Relaxed surfaces of ZnP2 (P41212)

Miller indices refer to the conventional cell with roughly a = 5.1 Å, c = 18.5 Å. A slab's termination, or an adsorbate's site, needn't be the most stable one. Unless it was free, the lattice is the bulk crystal's, which may come from another functional.

A (114) slab (64 P and 32 Zn atoms), relaxed in r2SCAN+rVV10:
96
Lattice="7.1246 0 0 0 23.2593 0 0 0 25.1668" pbc="T T F"
P 5.425 6.221 7.202
P 3.151 8.958 7.494
P 0.604 20.586 7.722
Zn 5.271 4.139 8.065
P 1.727 17.273 8.092
Zn 2.883 20.45 8.076
P 3.485 0.952 8.238
Zn 0.999 9.094 8.234
P 0.087 12.785 8.172
P 3.47 12.809 8.216
P 3.69 18.247 8.151
P 7.023 1.112 8.251
P 3.738 7.048 8.345
P 7.118 6.91 8.45
Zn 1.939 5.638 8.498
P 0.205 18.708 8.467
Zn 4.19 10.6 8.759
P 5.243 2.047 8.935
P 6.637 10.777 8.889
Zn 6.446 22.167 8.877
Zn 5.336 13.851 9.028
P 4.049 22.25 8.994
P 1.793 13.382 9.427
Zn 1.698 1.629 9.653
Zn 1.686 15.68 9.852
P 1.853 3.951 10.107
P 3.946 18.392 10.365
P 6.693 6.727 10.583
Zn 4.308 6.876 10.646
Zn 6.253 18.527 10.612
P 5.256 15.16 10.899
Zn 5.364 3.141 11.036
P 7.104 10.612 11.025
P 3.604 10.603 11.1
P 3.471 22.129 11.142
P 0.085 4.646 11.18
P 3.484 16.428 11.192
P 7.013 16.371 11.235
P 7.092 22.123 11.176
P 3.585 4.686 11.288
Zn 1.782 12.099 11.449
P 1.74 0.131 11.528
Zn 0.719 8.453 11.689
Zn 2.798 19.92 11.704
P 3.111 8.546 11.765
P 0.422 20.092 11.788
P 5.349 11.262 12.197
Zn 5.267 22.767 12.523
Zn 5.267 13.557 12.644
P 5.349 1.803 12.969
P 3.111 4.519 13.402
P 0.422 16.233 13.378
Zn 0.719 4.612 13.477
Zn 2.798 16.404 13.463
P 1.74 12.934 13.639
Zn 1.782 0.966 13.718
P 3.585 8.379 13.878
P 7.013 19.954 13.932
P 0.085 8.419 13.986
P 3.471 14.195 14.025
P 7.092 14.202 13.991
P 3.484 19.896 13.975
P 3.604 2.462 14.067
P 7.104 2.453 14.142
Zn 5.364 9.924 14.131
P 5.256 21.164 14.268
Zn 4.308 6.189 14.521
P 6.693 6.338 14.584
Zn 6.253 17.797 14.554
P 3.946 17.933 14.802
P 1.853 9.114 15.059
Zn 1.686 20.644 15.315
Zn 1.698 11.436 15.514
P 1.793 22.942 15.74
Zn 5.336 22.473 16.139
P 5.243 11.018 16.232
P 4.049 14.074 16.173
P 6.637 2.288 16.278
Zn 6.446 14.157 16.29
Zn 4.19 2.465 16.408
P 7.118 6.155 16.717
Zn 1.939 7.427 16.669
P 0.205 17.616 16.7
P 3.738 6.017 16.822
Zn 0.999 3.971 16.933
P 7.023 11.953 16.916
P 3.485 12.113 16.929
P 0.087 0.28 16.995
P 3.47 0.256 16.951
P 3.69 18.077 17.016
Zn 5.271 8.926 17.101
Zn 2.883 15.874 17.091
P 1.727 19.051 17.075
P 0.604 15.738 17.445
P 3.151 4.107 17.673
P 5.425 6.844 17.965

A (105) slab (64 P and 32 Zn atoms), relaxed in r2SCAN+rVV10 with the first 37 atoms held:
96
Lattice="5.0379 0 0 0 31.1843 0 0 0 26.6201" pbc="T T F"
Zn 1.742 5.427 11.412
Zn 4.348 8.629 11.38
P 0.093 10.864 11.417
P 2.426 26.479 11.449
P 1.525 28.451 11.489
P 4.128 0.511 11.805
P 3.513 12.293 11.901
P 0.91 15.674 12.117
P 2.559 1.943 12.238
P 0.04 17.708 12.16
P 3.429 3.977 12.281
P 0.994 7.358 12.497
P 1.609 19.14 12.594
P 4.044 22.384 12.91
P 4.945 24.356 12.95
P 2.612 8.787 12.981
Zn 1.829 11.021 13.019
Zn 4.261 14.223 12.987
P 2.479 15.65 13.614
Zn 3.209 25.833 13.588
Zn 3.295 17.87 13.71
Zn 0.777 28.896 13.658
Zn 0.69 20.932 13.78
P 4.998 31.115 13.755
Zn 4.348 4.56 14.35
Zn 1.742 1.358 14.382
P 0.093 6.794 14.387
P 2.426 22.409 14.419
P 1.525 24.381 14.459
P 4.128 27.625 14.774
P 3.513 8.224 14.871
P 0.91 11.605 15.087
P 0.04 13.638 15.13
P 2.559 29.058 15.208
P 3.429 31.092 15.251
P 0.994 3.288 15.467
P 1.609 15.071 15.564
P 5.014 1.324 6.769
P 3.963 30.587 6.754
P 4.766 8.217 7.504
Zn 3.405 2.53 7.917
Zn 0.637 6.185 8.059
Zn 0.479 29.463 8.069
P 0.209 15.14 8.275
P 2.486 30.6 8.444
P 1.472 1.342 8.476
Zn 1.46 9.159 8.725
P 4.123 4.576 8.829
Zn 4.531 13.026 8.792
P 0.944 19.763 9.107
P 2.595 6.04 9.292
P 3.471 8.071 9.29
P 3.8 16.248 9.27
P 0.072 21.743 9.324
P 1.013 11.368 9.507
P 3.919 26.451 9.797
P 1.428 23.145 9.928
P 2.56 12.849 10.032
Zn 1.902 15.16 10.03
Zn 4.317 18.364 9.988
P 4.906 28.367 10.017
P 2.486 19.682 10.626
Zn 3.193 29.901 10.601
Zn 0.785 1.757 10.667
P 5.002 3.991 10.787
Zn 3.187 21.925 10.772
Zn 0.579 25.137 10.785
P 3.999 18.326 15.888
P 4.96 20.279 15.932
P 2.613 4.736 15.955
Zn 1.805 6.976 16.005
Zn 4.263 10.136 15.973
Zn 3.183 13.592 16.383
Zn 0.888 17.14 16.447
Zn 3.115 21.634 16.588
Zn 0.672 24.845 16.599
P 2.414 11.462 16.661
P 5.008 27.086 16.74
Zn 4.432 0.42 17.322
P 0.033 2.742 17.336
P 3.952 23.626 17.444
Zn 1.806 28.399 17.376
P 1.463 20.26 17.543
P 2.505 18.343 17.579
P 3.527 4.227 17.868
P 2.595 25.028 18.047
P 0.91 7.53 18.079
P 0.052 9.579 18.106
P 1.287 30.513 18.11
P 3.47 27.004 18.265
Zn 2.001 2.579 18.572
Zn 3.946 6.45 18.649
P 1.459 11.14 18.638
P 2.729 0.458 19.067
Zn 3.051 9.478 19.25
P 2.216 7.404 19.846
